Relaxed structures from a DFT study of the ligand transfer F* + TiCl4 → Cl* + TiFCl3, which hands Cl to a top Zr atom (originally bonded to 5 F and 3 O) on fluorinated monoclinic ZrO2(-111), with 18.0 F per nm²

They can include metastable forms and reference structures, such as a clean host or a free molecule. Learned potentials proposed many of the starting structures, and made any amorphous part.

A slab (Cl4F48O48TiZr36), relaxed in r2SCAN+rVV10 with the first 48 atoms held:
137
Lattice="11.9703 0 0 -4.9808 11.1149 0 0 0 27.5" pbc="T T F"
F 9.416 1.998 6.005
F 3.769 5.708 6.004
F -1.879 9.416 6
F 6.556 1.361 6.582
F 0.907 5.067 6.582
F 7.224 8.771 6.582
F 2.499 2.951 6.812
F 8.819 6.657 6.812
F 3.168 10.36 6.813
F -0.054 2.424 6.918
F 6.268 6.127 6.92
F 0.618 9.832 6.919
F 1.662 0.015 7.116
F 7.983 3.722 7.116
F 2.332 7.427 7.116
F 10.669 0.321 7.457
F 5.018 4.027 7.456
F -0.633 7.733 7.457
Zr 9.733 2.516 7.792
Zr 4.082 6.221 7.793
Zr -1.568 9.925 7.79
O 4.276 0.652 7.855
O -1.375 4.358 7.854
O 4.945 8.062 7.856
Zr 6.382 0.217 8.083
Zr 0.73 3.923 8.081
Zr 7.05 7.628 8.082
Zr 3.832 2.529 8.253
Zr -1.818 6.235 8.253
Zr 4.502 9.94 8.254
F 8.421 0.907 8.529
F 2.77 4.612 8.528
F -2.88 8.319 8.529
Zr 0.496 0.382 8.725
Zr 6.815 4.087 8.724
Zr 1.165 7.793 8.724
F 1.828 2.098 8.913
F 8.149 5.802 8.914
F 2.499 9.507 8.915
O 5.924 2.207 8.965
O 0.273 5.912 8.964
O 6.593 9.617 8.966
O -0.662 2.122 9.224
O 5.658 5.827 9.225
O 0.008 9.533 9.225
O 8.57 3.279 9.473
O 2.92 6.984 9.473
O -2.73 10.69 9.473
O 3.839 2.907 10.23
O -1.808 6.652 10.199
O 4.509 10.356 10.215
O 7.296 7.671 10.51
O 6.665 0.245 10.574
O 1.017 3.926 10.551
O 0.226 0.302 10.844
O 6.538 3.977 10.833
O 0.886 7.675 10.833
Zr 5.558 2.017 11.162
Zr -0.129 5.735 11.16
Zr 6.193 9.439 11.17
Zr -0.276 2.358 11.341
O -1.388 4.151 11.306
Zr 6.021 6.064 11.316
O 4.903 7.861 11.342
Zr 0.396 9.753 11.342
O 4.271 0.451 11.405
O 9.728 1.752 11.438
Zr 8.616 3.554 11.524
O 4.026 5.408 11.504
Zr 2.951 7.221 11.5
O -1.592 9.143 11.499
Zr -2.7 10.936 11.541
Zr -2.872 7.591 11.744
Zr 8.469 0.178 11.803
Zr 2.786 3.83 11.794
O 8.054 5.646 11.968
O 2.453 9.251 12.043
O 1.791 1.884 12.123
O 7.349 2.004 12.407
O 1.634 5.625 12.421
O -3.994 9.374 12.357
O -1.175 6.646 12.707
O 4.536 2.989 12.759
O 5.1 10.346 12.754
O 5.973 6.195 13.377
O 0.349 9.772 13.41
O -0.176 2.699 13.503
O 9.091 4.066 13.593
O 3.269 7.309 13.614
O -2.376 11.068 13.642
F 0.07 0.155 13.904
O -3.289 7.411 13.874
O 2.892 10.982 13.866
O 2.462 3.683 13.991
O 9.462 1.698 14.056
F 6.566 3.757 14.138
Zr 7.787 5.586 14.091
F 5.58 1.108 14.162
Zr 1.505 1.71 14.244
F 0.758 7.402 14.22
F 6.278 8.514 14.231
Zr 2.153 9.085 14.154
F -0.151 5.066 14.593
Zr 2.06 5.695 14.571
Zr 7.535 1.798 14.666
Zr 4.537 3.382 14.746
Zr -3.813 9.434 14.748
Zr -1.306 7.074 14.764
Zr 5.04 11.01 14.753
Zr 10.467 3.337 14.955
Zr -0.734 10.723 15.012
O 4.057 5.275 15.067
Zr 4.922 7.134 15.11
O -1.736 9.005 15.058
F 3.456 1.687 15.207
F 4.057 9.2 15.236
F 9.444 5.575 15.537
F 1.678 0.077 15.818
F 6.643 5.939 15.756
F 2.631 7.333 15.841
F 1.147 9.85 15.754
F 10.965 1.491 15.861
F 8.537 3.145 15.919
F 5.979 2.501 16.031
F 1.101 2.729 15.972
F 6.413 10.13 15.969
F 8.437 0.555 16.108
F 8.095 8.253 16.254
F 1.589 5.101 16.444
F -0.406 7.017 16.45
F 5.092 7.513 16.945
F -0.714 11.065 16.876
Cl -0.989 4 17.441
Cl 3.671 3.44 17.471
Ti 1.376 3.633 17.842
Cl 1.124 1.707 18.815
Cl 1.43 5.009 19.512

A slab (Cl4F48O48TiZr36), relaxed in r2SCAN+rVV10 with the first 48 atoms held:
137
Lattice="11.9703 0 0 -4.9808 11.1149 0 0 0 27.5" pbc="T T F"
F 9.416 1.998 6.005
F 3.769 5.708 6.004
F -1.879 9.416 6
F 6.556 1.361 6.582
F 0.907 5.067 6.582
F 7.224 8.771 6.582
F 2.499 2.951 6.812
F 8.819 6.657 6.812
F 3.168 10.36 6.813
F -0.054 2.424 6.918
F 6.268 6.127 6.92
F 0.618 9.832 6.919
F 1.662 0.015 7.116
F 7.983 3.722 7.116
F 2.332 7.427 7.116
F 10.669 0.321 7.457
F 5.018 4.027 7.456
F -0.633 7.733 7.457
Zr 9.733 2.516 7.792
Zr 4.082 6.221 7.793
Zr -1.568 9.925 7.79
O 4.276 0.652 7.855
O -1.375 4.358 7.854
O 4.945 8.062 7.856
Zr 6.382 0.217 8.083
Zr 0.73 3.923 8.081
Zr 7.05 7.628 8.082
Zr 3.832 2.529 8.253
Zr -1.818 6.235 8.253
Zr 4.502 9.94 8.254
F 8.421 0.907 8.529
F 2.77 4.612 8.528
F -2.88 8.319 8.529
Zr 0.496 0.382 8.725
Zr 6.815 4.087 8.724
Zr 1.165 7.793 8.724
F 1.828 2.098 8.913
F 8.149 5.802 8.914
F 2.499 9.507 8.915
O 5.924 2.207 8.965
O 0.273 5.912 8.964
O 6.593 9.617 8.966
O -0.662 2.122 9.224
O 5.658 5.827 9.225
O 0.008 9.533 9.225
O 8.57 3.279 9.473
O 2.92 6.984 9.473
O -2.73 10.69 9.473
O 3.85 2.961 10.2
O -1.799 6.672 10.199
O 4.521 10.375 10.201
O 6.657 0.241 10.516
O 1.006 3.945 10.512
O 7.325 7.652 10.513
O 0.224 0.29 10.839
O 6.544 3.992 10.839
O 0.893 7.698 10.839
Zr 5.558 2.019 11.126
Zr -0.094 5.726 11.126
Zr 6.227 9.429 11.126
O 4.253 0.462 11.313
Zr -0.285 2.362 11.332
O -1.398 4.166 11.3
Zr 6.035 6.067 11.337
O 4.922 7.871 11.312
Zr 0.386 9.771 11.339
Zr 8.607 3.541 11.54
Zr 2.956 7.244 11.545
Zr -2.694 10.951 11.546
O 9.722 1.735 11.563
O 4.07 5.44 11.562
O -1.581 9.148 11.564
Zr 8.419 0.176 11.754
Zr 2.768 3.883 11.751
Zr -2.882 7.59 11.751
O 1.772 1.909 12.042
O 8.097 5.614 12.031
O 2.448 9.315 12.036
O 7.324 1.958 12.371
O 1.669 5.661 12.366
O -3.982 9.371 12.367
O 4.482 2.939 12.683
O -1.176 6.64 12.684
O 5.145 10.341 12.688
O -0.259 2.629 13.407
O 6.064 6.316 13.406
O 0.411 10.018 13.407
O 9.015 3.807 13.643
O 2.672 0.092 13.656
O 3.335 7.487 13.658
O 2.402 3.69 13.902
O -3.254 7.4 13.904
O 3.062 11.091 13.904
F 0.178 0.105 13.97
F 6.516 3.797 13.97
F 0.848 7.501 13.97
Zr 7.833 5.526 14.144
Zr 1.514 1.816 14.154
Zr 2.177 9.218 14.151
F 5.549 1.27 14.346
F -0.096 4.98 14.35
F 6.221 8.678 14.35
Zr 4.502 3.362 14.627
Zr -1.155 7.07 14.63
Zr 5.163 10.765 14.629
Zr 7.589 1.954 14.806
Zr 1.945 5.672 14.804
Zr -3.713 9.378 14.814
O 9.699 1.54 14.957
O 4.053 5.238 15.018
O -1.607 8.948 15.023
Zr -1.418 3.372 15.062
Zr 4.907 7.082 15.105
Zr -0.746 10.788 15.101
F 3.301 1.882 15.432
F -2.348 5.576 15.414
F 3.969 9.277 15.432
F 0.323 2.186 15.758
F 6.665 5.875 15.757
F 1.006 9.577 15.76
F 8.427 3.445 15.958
F 2.747 7.157 15.974
F -2.91 10.88 15.967
F 5.86 2.925 16.056
F 0.191 6.636 16.064
F 6.52 10.331 16.057
F 7.426 0.79 16.287
F 1.785 4.508 16.288
F 8.094 8.216 16.298
F 4.569 0.208 16.877
F -1.016 4.011 16.86
F 5.24 7.603 16.885
Cl 9.964 1.689 18.297
Cl 9.072 5.391 18.623
Ti -1.546 3.719 19.104
Cl 0.561 4.247 19.324
Cl 9.873 3.379 21.182

A slab (Cl4F48O48TiZr36), relaxed in r2SCAN+rVV10 with the first 48 atoms held:
137
Lattice="11.9703 0 0 -4.9808 11.1149 0 0 0 27.5" pbc="T T F"
F 9.416 1.998 6.005
F 3.769 5.708 6.004
F -1.879 9.416 6
F 6.556 1.361 6.582
F 0.907 5.067 6.582
F 7.224 8.771 6.582
F 2.499 2.951 6.812
F 8.819 6.657 6.812
F 3.168 10.36 6.813
F -0.054 2.424 6.918
F 6.268 6.127 6.92
F 0.618 9.832 6.919
F 1.662 0.015 7.116
F 7.983 3.722 7.116
F 2.332 7.427 7.116
F 10.669 0.321 7.457
F 5.018 4.027 7.456
F -0.633 7.733 7.457
Zr 9.733 2.516 7.792
Zr 4.082 6.221 7.793
Zr -1.568 9.925 7.79
O 4.276 0.652 7.855
O -1.375 4.358 7.854
O 4.945 8.062 7.856
Zr 6.382 0.217 8.083
Zr 0.73 3.923 8.081
Zr 7.05 7.628 8.082
Zr 3.832 2.529 8.253
Zr -1.818 6.235 8.253
Zr 4.502 9.94 8.254
F 8.421 0.907 8.529
F 2.77 4.612 8.528
F -2.88 8.319 8.529
Zr 0.496 0.382 8.725
Zr 6.815 4.087 8.724
Zr 1.165 7.793 8.724
F 1.828 2.098 8.913
F 8.149 5.802 8.914
F 2.499 9.507 8.915
O 5.924 2.207 8.965
O 0.273 5.912 8.964
O 6.593 9.617 8.966
O -0.662 2.122 9.224
O 5.658 5.827 9.225
O 0.008 9.533 9.225
O 8.57 3.279 9.473
O 2.92 6.984 9.473
O -2.73 10.69 9.473
O 3.85 2.961 10.2
O -1.799 6.672 10.199
O 4.521 10.374 10.201
O 6.658 0.241 10.516
O 1.006 3.945 10.512
O 7.325 7.652 10.514
O 0.223 0.29 10.839
O 6.544 3.992 10.839
O 0.892 7.698 10.839
Zr 5.558 2.019 11.126
Zr -0.094 5.726 11.126
Zr 6.227 9.429 11.127
O 4.253 0.462 11.313
Zr -0.286 2.362 11.332
O -1.399 4.166 11.301
Zr 6.035 6.067 11.338
O 4.921 7.87 11.313
Zr 0.385 9.771 11.338
Zr 8.607 3.541 11.54
Zr 2.956 7.244 11.545
Zr -2.695 10.951 11.546
O 9.722 1.735 11.563
O 4.07 5.44 11.563
O -1.581 9.147 11.563
Zr 8.42 0.176 11.754
Zr 2.768 3.882 11.751
Zr -2.882 7.59 11.751
O 1.772 1.909 12.042
O 8.096 5.614 12.031
O 2.447 9.314 12.036
O 7.325 1.958 12.371
O 1.669 5.661 12.366
O -3.982 9.372 12.369
O 4.481 2.938 12.683
O -1.175 6.64 12.684
O 5.146 10.34 12.689
O -0.258 2.631 13.406
O 6.064 6.318 13.406
O 0.41 10.016 13.407
O 9.015 3.809 13.643
O 2.672 0.092 13.656
O 3.336 7.487 13.659
O 2.402 3.69 13.902
O -3.254 7.4 13.903
O 3.061 11.09 13.903
F 0.178 0.106 13.97
F 6.516 3.797 13.969
F 0.849 7.5 13.972
Zr 7.832 5.527 14.144
Zr 2.178 9.218 14.149
Zr 1.513 1.817 14.154
F 5.549 1.269 14.344
F -0.096 4.978 14.352
F 6.22 8.679 14.352
Zr 4.503 3.362 14.627
Zr -1.156 7.069 14.63
Zr 5.163 10.764 14.631
Zr 7.589 1.952 14.803
Zr 1.945 5.671 14.806
Zr -3.712 9.379 14.813
O 9.699 1.54 14.944
O 4.054 5.236 15.02
O -1.606 8.947 15.023
Zr -1.419 3.372 15.062
Zr 4.906 7.082 15.106
Zr -0.745 10.788 15.1
F 3.301 1.882 15.431
F -2.349 5.576 15.414
F 3.967 9.278 15.433
F 0.323 2.188 15.757
F 6.664 5.872 15.757
F 1.006 9.575 15.759
F 8.43 3.439 15.957
F 2.749 7.155 15.976
F -2.904 10.877 15.967
F 5.863 2.923 16.054
F 0.191 6.635 16.065
F 6.522 10.335 16.057
F 7.432 0.787 16.284
F 1.783 4.507 16.29
F 8.093 8.214 16.296
F 4.576 0.212 16.873
F -1.024 4.009 16.864
F 5.242 7.606 16.884
Cl 9.985 1.652 18.263
Cl 8.979 5.321 18.591
Ti -1.592 3.692 19.084
Cl 0.492 4.292 19.349
Cl 9.805 3.318 21.149
